Relaxed structures from a DFT study of the etch step (*O)2SiF2 + H2S(g) → (*O)SiF2(SH) + *OH (H2S breaking the Si-O back bond) on α-quartz SiO2(0001) with 9.7 geminal silanols per nm²

They can include metastable forms, forms that only their symmetry keeps from distorting, and reference structures, such as a clean host or a free molecule. Many lattices were held, and may come from another functional. Learned potentials proposed many of the starting structures, and made any amorphous part.

A slab (2 F, 28 H, 82 O, 1 S and 35 Si atoms), relaxed in r2SCAN+rVV10 with the first 56 atoms held:
148
Lattice="12.8783 0 0 -6.4392 11.153 0 0 0 25" pbc="T T F"
O 4.898 0.035 6
H 0.004 0.703 6.009
O 0.299 1.628 6
H 8.283 2.296 6.009
O 8.578 3.221 6
H 3.683 3.89 6.009
O 3.978 4.815 6
H -0.916 5.483 6.009
O -0.621 6.408 6
H 7.363 7.076 6.009
O 7.658 8.001 6
H 2.764 8.669 6.009
O 3.058 9.595 6
H -1.836 10.263 6.009
H 6.634 0.006 6.192
H 2.035 1.599 6.192
H 10.314 3.192 6.192
H 5.714 4.786 6.192
H 1.115 6.379 6.192
H -3.484 7.972 6.192
H 4.794 9.565 6.192
O 7.541 0.274 6.441
O 2.942 1.867 6.441
O -1.658 3.46 6.441
O 6.621 5.053 6.441
O 2.022 6.647 6.441
O -2.578 8.24 6.441
O 5.701 9.833 6.441
Si 4.106 0.968 7.098
Si -0.493 2.562 7.098
Si 7.786 4.155 7.098
Si 3.187 5.748 7.098
Si -1.413 7.341 7.098
Si 6.866 8.935 7.098
Si 2.267 10.528 7.098
O 9.677 0.513 7.697
O 5.077 2.107 7.697
O 0.478 3.7 7.697
O 8.757 5.293 7.697
O 4.157 6.887 7.697
O -0.442 8.48 7.697
O -5.042 10.073 7.697
O -0.869 1.538 8.291
O 7.41 3.131 8.291
O 2.81 4.724 8.291
O -1.789 6.317 8.291
O 6.49 7.911 8.291
O 1.891 9.504 8.291
O -2.709 11.097 8.291
Si 10.744 0.739 8.89
Si 6.144 2.333 8.89
Si 1.545 3.926 8.89
Si -3.054 5.519 8.89
Si 5.225 7.113 8.89
Si 0.625 8.706 8.89
Si -3.974 10.299 8.89
O 6.651 0.906 9.445
O 2.016 2.513 9.518
O 10.312 4.112 9.507
O 5.689 5.682 9.467
O 1.093 7.285 9.485
O -3.515 8.874 9.469
O 4.795 10.475 9.477
O 10.055 1.575 10.087
O 5.484 3.153 10.113
O 0.867 4.76 10.096
O 9.119 6.367 10.088
O 4.566 7.95 10.106
O -0.07 9.53 10.086
O -4.649 11.131 10.101
Si -0.119 11.035 10.647
Si 1.726 1.465 10.719
Si 10.016 3.064 10.704
Si 5.437 4.659 10.69
Si 0.837 6.253 10.7
Si -3.757 7.863 10.708
Si 4.527 9.452 10.7
O 4.843 0.14 11.232
O 8.553 3.282 11.35
O 3.054 9.675 11.336
O 0.257 1.656 11.365
O 3.978 4.841 11.36
O -0.584 6.434 11.431
O 7.731 8.158 11.48
O -2.536 8.092 11.733
O 7.411 0.085 11.82
O 6.575 4.93 11.804
O 1.995 6.498 11.801
O 5.654 9.707 11.828
O 2.833 1.675 11.888
O -1.739 3.261 11.855
Si 2.306 10.588 12.439
Si 4.153 0.938 12.45
Si -0.454 2.548 12.51
Si 7.862 4.223 12.472
Si 3.275 5.788 12.461
Si -1.325 7.386 12.51
Si 6.953 9.083 12.569
O 9.738 0.605 12.929
O 0.634 3.617 13.04
O 8.95 5.287 12.998
O 4.339 6.869 12.986
O 5.188 2.019 13.052
O -0.295 8.503 13.062
O -4.992 10.258 13.188
O -2.631 11.067 13.647
O 7.37 3.363 13.746
O -0.907 1.66 13.796
O 2.793 4.93 13.753
O -1.803 6.553 13.804
O 6.43 8.213 13.833
O 1.928 9.728 13.756
F -3.637 8.505 14.116
Si 10.622 0.865 14.258
Si 6.15 2.453 14.281
Si 1.514 4.113 14.291
Si -2.98 5.552 14.299
Si 5.227 7.247 14.291
Si 0.678 8.861 14.303
Si -3.742 10.096 14.311
O -2.066 4.296 14.805
H 0.349 0.558 14.998
O 6.932 1.262 15.043
O 5.988 6.009 14.995
O 1.4 7.594 15.01
O 4.743 10.713 15.002
H 10.366 3.486 15.137
H 4.354 9.817 15.091
H 6.587 0.357 15.213
O 2.198 2.886 15.153
H 4.276 3.223 15.235
H -0.388 4.815 15.188
H 5.597 5.13 15.172
H 0.956 6.738 15.189
H 8.823 1.697 15.294
O 9.787 1.85 15.259
O 5.233 3.379 15.28
O 0.576 5.017 15.269
H 8.049 6.227 15.347
H 3.294 7.844 15.277
O 4.242 8.083 15.302
O -0.126 9.818 15.357
O 8.983 6.046 15.53
H -1.075 9.682 15.524
F -2.902 9.938 15.751
S 1.297 0.131 15.858
H 1.875 2.8 16.055
H -5.847 10.185 16.188

A slab (2 F, 28 H, 82 O, 1 S and 35 Si atoms), relaxed in r2SCAN+rVV10 with the first 56 atoms held:
148
Lattice="12.8783 0 0 -6.4392 11.153 0 0 0 25" pbc="T T F"
O 4.898 0.035 6
H 0.004 0.703 6.009
O 0.299 1.628 6
H 8.283 2.296 6.009
O 8.578 3.221 6
H 3.683 3.89 6.009
O 3.978 4.815 6
H -0.916 5.483 6.009
O -0.621 6.408 6
H 7.363 7.076 6.009
O 7.658 8.001 6
H 2.764 8.669 6.009
O 3.058 9.595 6
H -1.836 10.263 6.009
H 6.634 0.006 6.192
H 2.035 1.599 6.192
H 10.314 3.192 6.192
H 5.714 4.786 6.192
H 1.115 6.379 6.192
H -3.484 7.972 6.192
H 4.794 9.565 6.192
O 7.541 0.274 6.441
O 2.942 1.867 6.441
O -1.658 3.46 6.441
O 6.621 5.053 6.441
O 2.022 6.647 6.441
O -2.578 8.24 6.441
O 5.701 9.833 6.441
Si 4.106 0.968 7.098
Si -0.493 2.562 7.098
Si 7.786 4.155 7.098
Si 3.187 5.748 7.098
Si -1.413 7.341 7.098
Si 6.866 8.935 7.098
Si 2.267 10.528 7.098
O 9.677 0.513 7.697
O 5.077 2.107 7.697
O 0.478 3.7 7.697
O 8.757 5.293 7.697
O 4.157 6.887 7.697
O -0.442 8.48 7.697
O -5.042 10.073 7.697
O -0.869 1.538 8.291
O 7.41 3.131 8.291
O 2.81 4.724 8.291
O -1.789 6.317 8.291
O 6.49 7.911 8.291
O 1.891 9.504 8.291
O -2.709 11.097 8.291
Si 10.744 0.739 8.89
Si 6.144 2.333 8.89
Si 1.545 3.926 8.89
Si -3.054 5.519 8.89
Si 5.225 7.113 8.89
Si 0.625 8.706 8.89
Si -3.974 10.299 8.89
O 6.636 0.911 9.467
O 2.032 2.514 9.501
O 10.297 4.103 9.495
O 5.697 5.691 9.483
O 1.089 7.286 9.492
O -3.496 8.883 9.488
O 4.793 10.47 9.468
O 10.055 1.57 10.089
O 5.47 3.158 10.102
O 0.853 4.765 10.09
O 9.147 6.368 10.098
O 4.534 7.944 10.089
O -0.061 9.537 10.092
O -4.653 11.132 10.095
Si 1.733 1.472 10.7
Si 10.012 3.062 10.7
Si 5.425 4.658 10.696
Si 0.816 6.256 10.707
Si -3.766 7.861 10.712
Si 4.485 9.444 10.676
Si -0.103 11.037 10.675
O 4.864 0.112 11.297
O 0.265 1.673 11.335
O 3.017 9.681 11.304
O 8.551 3.274 11.355
O 3.963 4.849 11.357
O -0.62 6.478 11.415
O 7.67 8.111 11.403
O 7.438 0.11 11.834
O -1.734 3.278 11.834
O 6.56 4.902 11.82
O 1.969 6.484 11.819
O -2.624 8.107 11.834
O 5.599 9.669 11.823
O 2.848 1.68 11.862
Si 4.176 0.991 12.46
Si -0.438 2.575 12.481
Si 7.856 4.207 12.481
Si 3.265 5.789 12.473
Si -1.342 7.412 12.527
Si 6.894 9.008 12.506
Si 2.33 10.594 12.45
O 9.809 0.563 12.948
O 5.224 2.072 13.022
O 0.644 3.667 12.978
O 8.937 5.29 12.991
O 4.342 6.87 12.981
O -4.993 10.179 13.039
O -0.29 8.511 13.066
O 3.772 0.047 13.722
O 1.943 9.705 13.742
O -0.848 1.696 13.771
O 7.401 3.354 13.775
O 2.809 4.942 13.776
O -1.825 6.58 13.824
O 6.474 8.144 13.797
Si -3.965 10.421 14.237
Si 10.746 0.827 14.256
Si 6.172 2.441 14.289
Si 1.549 4.057 14.259
Si -2.999 5.562 14.289
Si 5.25 7.208 14.287
Si 0.714 8.823 14.305
O -2.115 4.305 14.825
F -3.513 9.078 14.917
O 4.935 10.674 14.931
O 6.936 1.205 14.993
O 2.299 2.812 14.993
O 6.024 5.953 14.953
O 1.424 7.524 14.965
H 10.347 3.46 15.11
H 0.991 6.656 15.111
H 4.496 9.831 15.144
H 6.555 0.334 15.235
H -0.356 4.734 15.178
H 5.61 5.096 15.181
H 8.921 1.611 15.292
O 9.88 1.781 15.272
H 1.813 2.052 15.335
H 4.299 3.156 15.292
O 5.255 3.333 15.312
O 0.603 4.937 15.262
H 8.006 6.211 15.339
H 3.344 7.812 15.286
O 4.295 8.029 15.326
F 1.783 0.12 15.38
O -0.054 9.747 15.409
O 8.967 6.166 15.48
H -0.62 9.266 16.053
H -2.658 7.395 16.718
H -0.881 6.789 17.244
S -1.651 7.862 17.484

A slab (2 F, 28 H, 82 O, 1 S and 35 Si atoms), relaxed in r2SCAN+rVV10 with the first 56 atoms held:
148
Lattice="12.8783 0 0 -6.4392 11.153 0 0 0 25" pbc="T T F"
O 4.898 0.035 6
H 0.004 0.703 6.009
O 0.299 1.628 6
H 8.283 2.296 6.009
O 8.578 3.221 6
H 3.683 3.89 6.009
O 3.978 4.815 6
H -0.916 5.483 6.009
O -0.621 6.408 6
H 7.363 7.076 6.009
O 7.658 8.001 6
H 2.764 8.669 6.009
O 3.058 9.595 6
H -1.836 10.263 6.009
H 6.634 0.006 6.192
H 2.035 1.599 6.192
H 10.314 3.192 6.192
H 5.714 4.786 6.192
H 1.115 6.379 6.192
H -3.484 7.972 6.192
H 4.794 9.565 6.192
O 7.541 0.274 6.441
O 2.942 1.867 6.441
O -1.658 3.46 6.441
O 6.621 5.053 6.441
O 2.022 6.647 6.441
O -2.578 8.24 6.441
O 5.701 9.833 6.441
Si 4.106 0.968 7.098
Si -0.493 2.562 7.098
Si 7.786 4.155 7.098
Si 3.187 5.748 7.098
Si -1.413 7.341 7.098
Si 6.866 8.935 7.098
Si 2.267 10.528 7.098
O 9.677 0.513 7.697
O 5.077 2.107 7.697
O 0.478 3.7 7.697
O 8.757 5.293 7.697
O 4.157 6.887 7.697
O -0.442 8.48 7.697
O -5.042 10.073 7.697
O -0.869 1.538 8.291
O 7.41 3.131 8.291
O 2.81 4.724 8.291
O -1.789 6.317 8.291
O 6.49 7.911 8.291
O 1.891 9.504 8.291
O -2.709 11.097 8.291
Si 10.744 0.739 8.89
Si 6.144 2.333 8.89
Si 1.545 3.926 8.89
Si -3.054 5.519 8.89
Si 5.225 7.113 8.89
Si 0.625 8.706 8.89
Si -3.974 10.299 8.89
O 6.643 0.912 9.465
O 2.029 2.51 9.492
O 10.299 4.105 9.498
O 5.698 5.689 9.477
O 1.082 7.285 9.495
O -3.502 8.88 9.484
O 4.787 10.472 9.477
O 10.054 1.572 10.089
O 5.471 3.159 10.103
O 0.855 4.76 10.092
O 9.142 6.364 10.095
O 4.544 7.946 10.095
O -0.058 9.54 10.092
O -4.646 11.131 10.101
Si 1.738 1.474 10.697
Si 10.015 3.062 10.704
Si 5.43 4.66 10.695
Si 0.813 6.25 10.708
Si -3.77 7.856 10.706
Si 4.497 9.444 10.69
Si -0.09 11.039 10.675
O 4.88 0.122 11.304
O 0.276 1.672 11.346
O 3.035 9.668 11.339
O 8.557 3.275 11.364
O 3.968 4.856 11.355
O -0.629 6.456 11.412
O 7.669 8.096 11.404
O 7.457 0.111 11.829
O 2.862 1.698 11.847
O -1.729 3.273 11.836
O 6.569 4.909 11.813
O 1.965 6.482 11.819
O -2.623 8.105 11.821
O 5.625 9.679 11.824
Si 4.195 1.026 12.447
Si -0.43 2.58 12.487
Si 7.868 4.225 12.481
Si 3.269 5.796 12.471
Si -1.348 7.401 12.514
Si 6.907 8.996 12.512
Si 2.339 10.598 12.467
O 9.821 0.562 12.965
O 5.244 2.111 12.998
O 0.645 3.679 12.979
O 8.953 5.306 12.979
O 4.337 6.886 12.975
O -0.287 8.507 13.025
O -4.947 10.141 13.051
O 3.79 0.104 13.727
O -0.835 1.7 13.78
O 7.409 3.386 13.785
O 2.818 4.943 13.772
O -1.832 6.612 13.835
O 6.471 8.146 13.805
O 1.926 9.73 13.77
Si -3.923 10.436 14.235
Si 10.759 0.837 14.271
Si 6.18 2.464 14.28
Si 1.55 4.071 14.261
Si -3.011 5.591 14.301
Si 5.238 7.217 14.293
Si 0.694 8.821 14.277
O -2.123 4.334 14.83
O 5.995 5.944 14.936
F -3.36 9.128 14.921
O 6.947 1.214 14.963
O 2.292 2.817 14.991
O 1.413 7.541 14.951
O 4.94 10.682 14.957
H 10.34 3.492 15.122
H 0.985 6.678 15.143
H 4.494 9.832 15.137
H 6.549 0.35 15.188
H -0.346 4.764 15.207
H 5.571 5.101 15.19
H 8.935 1.622 15.304
O 9.893 1.793 15.282
H 4.296 3.14 15.296
O 5.252 3.322 15.318
O 0.616 4.959 15.262
H 7.966 6.179 15.332
H 3.317 7.833 15.26
O 4.267 8.054 15.304
F 1.793 0.093 15.385
H 1.788 2.094 15.383
O -0.146 9.736 15.353
O 8.93 6.205 15.46
H -1.044 9.447 15.55
H 6.694 9.514 16.626
H 8.118 8.19 16.726
S 7.055 8.534 17.468

A slab (2 F, 28 H, 82 O, 1 S and 35 Si atoms), relaxed in r2SCAN+rVV10 with the first 56 atoms held:
148
Lattice="12.8783 0 0 -6.4392 11.153 0 0 0 25" pbc="T T F"
O 4.898 0.035 6
H 0.004 0.703 6.009
O 0.299 1.628 6
H 8.283 2.296 6.009
O 8.578 3.221 6
H 3.683 3.89 6.009
O 3.978 4.815 6
H -0.916 5.483 6.009
O -0.621 6.408 6
H 7.363 7.076 6.009
O 7.658 8.001 6
H 2.764 8.669 6.009
O 3.058 9.595 6
H -1.836 10.263 6.009
H 6.634 0.006 6.192
H 2.035 1.599 6.192
H 10.314 3.192 6.192
H 5.714 4.786 6.192
H 1.115 6.379 6.192
H -3.484 7.972 6.192
H 4.794 9.565 6.192
O 7.541 0.274 6.441
O 2.942 1.867 6.441
O -1.658 3.46 6.441
O 6.621 5.053 6.441
O 2.022 6.647 6.441
O -2.578 8.24 6.441
O 5.701 9.833 6.441
Si 4.106 0.968 7.098
Si -0.493 2.562 7.098
Si 7.786 4.155 7.098
Si 3.187 5.748 7.098
Si -1.413 7.341 7.098
Si 6.866 8.935 7.098
Si 2.267 10.528 7.098
O 9.677 0.513 7.697
O 5.077 2.107 7.697
O 0.478 3.7 7.697
O 8.757 5.293 7.697
O 4.157 6.887 7.697
O -0.442 8.48 7.697
O -5.042 10.073 7.697
O -0.869 1.538 8.291
O 7.41 3.131 8.291
O 2.81 4.724 8.291
O -1.789 6.317 8.291
O 6.49 7.911 8.291
O 1.891 9.504 8.291
O -2.709 11.097 8.291
Si 10.744 0.739 8.89
Si 6.144 2.333 8.89
Si 1.545 3.926 8.89
Si -3.054 5.519 8.89
Si 5.225 7.113 8.89
Si 0.625 8.706 8.89
Si -3.974 10.299 8.89
O 6.638 0.917 9.48
O 2.023 2.509 9.497
O 10.303 4.105 9.497
O 5.698 5.691 9.479
O 1.089 7.29 9.503
O -3.471 8.88 9.462
O 4.79 10.473 9.482
O 10.049 1.569 10.085
O 5.459 3.171 10.098
O 0.862 4.768 10.095
O 9.134 6.361 10.088
O 4.54 7.943 10.095
O -0.071 9.54 10.083
O -4.649 11.124 10.101
Si 1.726 1.468 10.697
Si 10.009 3.059 10.696
Si 5.425 4.67 10.702
Si 0.815 6.258 10.719
Si -3.777 7.861 10.677
Si 4.475 9.442 10.686
Si -0.111 11.032 10.679
O 4.85 0.113 11.289
O 0.255 1.653 11.332
O 8.544 3.269 11.34
O 7.641 8.139 11.306
O 3.003 9.665 11.306
O 3.987 4.908 11.398
O -0.632 6.476 11.414
O 7.421 0.087 11.849
O -1.745 3.26 11.838
O 6.572 4.912 11.815
O 1.958 6.492 11.84
O -2.667 8.088 11.83
O 2.842 1.688 11.856
O 5.579 9.661 11.851
Si 4.173 1.002 12.448
Si -0.449 2.553 12.48
Si 7.865 4.209 12.47
Si 3.25 5.813 12.525
Si -1.372 7.411 12.515
Si 6.9 8.982 12.466
Si 2.304 10.553 12.466
O 9.78 0.524 12.97
O 5.23 2.076 13.005
O 0.633 3.64 12.976
O 8.956 5.282 12.971
O -0.358 8.556 13.026
O -4.976 10.137 13.024
O 4.274 6.917 13.103
O 3.767 0.066 13.719
O 6.552 8.044 13.72
O 1.916 9.649 13.747
O -0.863 1.663 13.765
O 7.411 3.351 13.763
O 2.79 4.906 13.781
O -1.838 6.594 13.83
Si -3.946 10.396 14.213
Si 10.729 0.807 14.26
Si 6.186 2.431 14.27
Si 1.534 4.02 14.266
Si -3.01 5.569 14.291
Si 5.325 7.162 14.311
Si 0.66 8.781 14.278
O -2.133 4.303 14.822
O 6.09 5.857 14.891
O 1.244 7.452 14.935
F -3.427 9.072 14.894
O 4.91 10.648 14.95
O 6.951 1.194 14.969
O 2.302 2.76 14.966
H 10.323 3.464 15.11
H 5.65 5.019 15.147
H 0.811 6.597 15.117
H 4.453 9.801 15.1
H 6.571 0.314 15.178
H -0.387 4.645 15.203
H 8.916 1.595 15.299
O 9.875 1.764 15.281
H 4.309 3.142 15.275
O 5.267 3.307 15.308
O 0.574 4.84 15.295
H 7.949 6.069 15.276
F 1.771 0.04 15.38
H 1.8 2.052 15.385
O 8.905 6.165 15.447
O -0.103 9.765 15.361
O 4.529 7.982 15.472
H -0.919 9.427 15.743
H 5.064 8.07 16.286
H 7.867 7.992 16.713
H 6.945 9.704 16.804
S 6.983 8.581 17.539

A slab (2 F, 28 H, 82 O, 1 S and 35 Si atoms), relaxed in r2SCAN+rVV10 with the first 56 atoms held:
148
Lattice="12.8783 0 0 -6.4392 11.153 0 0 0 25" pbc="T T F"
O 4.898 0.035 6
H 0.004 0.703 6.009
O 0.299 1.628 6
H 8.283 2.296 6.009
O 8.578 3.221 6
H 3.683 3.89 6.009
O 3.978 4.815 6
H -0.916 5.483 6.009
O -0.621 6.408 6
H 7.363 7.076 6.009
O 7.658 8.001 6
H 2.764 8.669 6.009
O 3.058 9.595 6
H -1.836 10.263 6.009
H 6.634 0.006 6.192
H 2.035 1.599 6.192
H 10.314 3.192 6.192
H 5.714 4.786 6.192
H 1.115 6.379 6.192
H -3.484 7.972 6.192
H 4.794 9.565 6.192
O 7.541 0.274 6.441
O 2.942 1.867 6.441
O -1.658 3.46 6.441
O 6.621 5.053 6.441
O 2.022 6.647 6.441
O -2.578 8.24 6.441
O 5.701 9.833 6.441
Si 4.106 0.968 7.098
Si -0.493 2.562 7.098
Si 7.786 4.155 7.098
Si 3.187 5.748 7.098
Si -1.413 7.341 7.098
Si 6.866 8.935 7.098
Si 2.267 10.528 7.098
O 9.677 0.513 7.697
O 5.077 2.107 7.697
O 0.478 3.7 7.697
O 8.757 5.293 7.697
O 4.157 6.887 7.697
O -0.442 8.48 7.697
O -5.042 10.073 7.697
O -0.869 1.538 8.291
O 7.41 3.131 8.291
O 2.81 4.724 8.291
O -1.789 6.317 8.291
O 6.49 7.911 8.291
O 1.891 9.504 8.291
O -2.709 11.097 8.291
Si 10.744 0.739 8.89
Si 6.144 2.333 8.89
Si 1.545 3.926 8.89
Si -3.054 5.519 8.89
Si 5.225 7.113 8.89
Si 0.625 8.706 8.89
Si -3.974 10.299 8.89
O 6.638 0.911 9.465
O 2.029 2.51 9.492
O 10.295 4.103 9.494
O 5.703 5.69 9.475
O 1.089 7.288 9.499
O -3.5 8.88 9.484
O 4.79 10.473 9.48
O 10.051 1.571 10.088
O 5.473 3.16 10.102
O 0.854 4.76 10.09
O 9.142 6.364 10.095
O 4.547 7.945 10.097
O -0.065 9.539 10.088
O -4.649 11.132 10.099
Si 1.733 1.475 10.698
Si 10.012 3.063 10.701
Si 5.431 4.662 10.692
Si 0.811 6.249 10.707
Si -3.769 7.858 10.706
Si 4.498 9.444 10.691
Si -0.102 11.037 10.673
O 4.868 0.12 11.302
O 0.271 1.678 11.343
O 3.966 4.862 11.342
O 3.032 9.665 11.333
O 8.553 3.276 11.363
O -0.637 6.456 11.397
O 7.67 8.102 11.402
O 7.444 0.104 11.828
O 2.855 1.698 11.849
O -1.732 3.279 11.83
O 6.564 4.91 11.817
O 1.954 6.472 11.83
O -2.623 8.104 11.822
O 5.621 9.679 11.832
Si 4.183 1.02 12.451
Si -0.434 2.587 12.485
Si 7.864 4.222 12.483
Si 3.26 5.779 12.471
Si -1.349 7.393 12.511
Si 6.91 8.999 12.515
Si 2.329 10.591 12.458
O 9.808 0.561 12.954
O 5.234 2.108 12.996
O 0.635 3.687 12.982
O 8.948 5.302 12.986
O 4.32 6.873 12.987
O -0.278 8.489 13.023
O -4.947 10.138 13.067
O 3.788 0.1 13.732
O -0.855 1.703 13.769
O 7.399 3.383 13.785
O 2.827 4.901 13.76
O -1.823 6.588 13.824
O 6.47 8.135 13.799
O 1.926 9.728 13.766
Si -3.878 10.359 14.235
Si 10.74 0.844 14.255
Si 6.166 2.465 14.278
Si 1.54 4.066 14.271
Si -3.002 5.575 14.302
Si 5.231 7.216 14.288
Si 0.7 8.813 14.274
O -2.107 4.318 14.821
F -3.251 9.008 14.765
O 6.925 1.218 14.975
O 2.212 2.801 15.042
O 5.978 5.961 14.976
O 1.43 7.545 14.958
O 4.931 10.705 14.969
H 10.351 3.486 15.13
H 1.006 6.673 15.135
H 4.511 9.838 15.139
H 6.531 0.348 15.181
H -0.341 4.796 15.207
O 0.619 4.999 15.248
H 5.565 5.1 15.186
H 8.919 1.624 15.304
O 9.877 1.793 15.277
H 4.281 3.15 15.291
O 5.236 3.335 15.308
H 7.995 6.201 15.338
H 3.335 7.862 15.282
O 4.287 8.079 15.308
O -0.151 9.726 15.344
O 8.953 6.162 15.484
H -1.054 9.433 15.515
F -4.549 11.023 15.492
H 1.637 2.349 15.695
H -0.353 0.711 16.647
S -0.007 1.845 17.284
H 0.929 1.219 18.013

A slab (2 F, 28 H, 82 O, 1 S and 35 Si atoms), relaxed in r2SCAN+rVV10 with the first 56 atoms held:
148
Lattice="12.8783 0 0 -6.4392 11.153 0 0 0 25" pbc="T T F"
O 4.898 0.035 6
H 0.004 0.703 6.009
O 0.299 1.628 6
H 8.283 2.296 6.009
O 8.578 3.221 6
H 3.683 3.89 6.009
O 3.978 4.815 6
H -0.916 5.483 6.009
O -0.621 6.408 6
H 7.363 7.076 6.009
O 7.658 8.001 6
H 2.764 8.669 6.009
O 3.058 9.595 6
H -1.836 10.263 6.009
H 6.634 0.006 6.192
H 2.035 1.599 6.192
H 10.314 3.192 6.192
H 5.714 4.786 6.192
H 1.115 6.379 6.192
H -3.484 7.972 6.192
H 4.794 9.565 6.192
O 7.541 0.274 6.441
O 2.942 1.867 6.441
O -1.658 3.46 6.441
O 6.621 5.053 6.441
O 2.022 6.647 6.441
O -2.578 8.24 6.441
O 5.701 9.833 6.441
Si 4.106 0.968 7.098
Si -0.493 2.562 7.098
Si 7.786 4.155 7.098
Si 3.187 5.748 7.098
Si -1.413 7.341 7.098
Si 6.866 8.935 7.098
Si 2.267 10.528 7.098
O 9.677 0.513 7.697
O 5.077 2.107 7.697
O 0.478 3.7 7.697
O 8.757 5.293 7.697
O 4.157 6.887 7.697
O -0.442 8.48 7.697
O -5.042 10.073 7.697
O -0.869 1.538 8.291
O 7.41 3.131 8.291
O 2.81 4.724 8.291
O -1.789 6.317 8.291
O 6.49 7.911 8.291
O 1.891 9.504 8.291
O -2.709 11.097 8.291
Si 10.744 0.739 8.89
Si 6.144 2.333 8.89
Si 1.545 3.926 8.89
Si -3.054 5.519 8.89
Si 5.225 7.113 8.89
Si 0.625 8.706 8.89
Si -3.974 10.299 8.89
O 6.606 0.908 9.486
O 2.052 2.53 9.534
O 10.302 4.103 9.49
O 5.703 5.694 9.481
O 1.089 7.286 9.488
O -3.477 8.886 9.475
O 4.8 10.468 9.461
O 10.055 1.567 10.088
O 5.471 3.163 10.1
O 0.853 4.769 10.088
O 9.147 6.381 10.095
O 4.491 7.932 10.066
O -0.057 9.537 10.099
O -4.651 11.142 10.087
Si 4.444 9.431 10.648
Si 1.753 1.468 10.724
Si 10.008 3.06 10.69
Si 5.424 4.661 10.69
Si 0.831 6.258 10.707
Si -3.746 7.88 10.711
Si -0.12 11.031 10.698
O 2.965 9.71 11.23
O 0.277 1.703 11.335
O 8.535 3.266 11.318
O 4.859 0.073 11.363
O 3.967 4.85 11.358
O -0.595 6.472 11.435
O 7.71 8.188 11.414
O -1.752 3.283 11.836
O 6.561 4.914 11.811
O 1.991 6.499 11.809
O -2.585 8.112 11.813
O 5.506 9.595 11.837
O 7.423 0.129 11.854
O 2.849 1.633 11.916
Si 7.861 4.208 12.447
Si 2.339 10.615 12.414
Si 4.164 0.935 12.535
Si -0.435 2.607 12.469
Si 3.278 5.797 12.473
Si -1.321 7.421 12.528
Si 6.873 9.053 12.498
O 9.833 0.575 12.904
O 8.962 5.277 12.936
O 0.616 3.723 12.972
O 4.359 6.865 12.989
O -5.132 10.321 12.992
O 5.201 2.039 13.096
O -0.266 8.511 13.088
H -5.609 10.873 13.627
O 7.414 3.361 13.745
O 2.008 9.706 13.709
O -0.829 1.712 13.759
O 2.807 4.949 13.771
O -1.834 6.604 13.826
O 6.509 8.146 13.785
O -2.628 11.121 13.802
Si 10.756 0.839 14.222
Si 6.206 2.45 14.304
Si 1.515 4.12 14.257
Si -3.032 5.599 14.26
Si 5.283 7.222 14.279
Si 0.786 8.828 14.282
O -2.189 4.353 14.873
O 1.501 7.536 14.941
O 4.982 10.687 14.87
O 7.009 1.236 15.008
O 2.198 2.87 15.042
O 6.054 5.969 14.955
H 10.286 3.491 15.115
H 1.045 6.686 15.132
H 4.559 9.837 15.101
H 6.662 0.348 15.236
O 9.879 1.77 15.245
H -0.379 4.848 15.189
O 0.582 5.035 15.238
H 5.65 5.102 15.175
H 7.918 6.201 15.247
H 8.918 1.595 15.26
O 5.349 3.392 15.336
O 8.883 6.324 15.342
H 3.389 7.841 15.29
O 4.339 8.061 15.317
Si -3.171 10.988 15.295
F 1.745 0.285 15.422
H -3.543 8.352 15.405
O 0.058 9.776 15.4
H 1.625 2.229 15.476
H 4.421 3.149 15.473
H -0.777 9.431 15.772
F 4.075 0.858 16.204
S -2.927 9.165 16.293
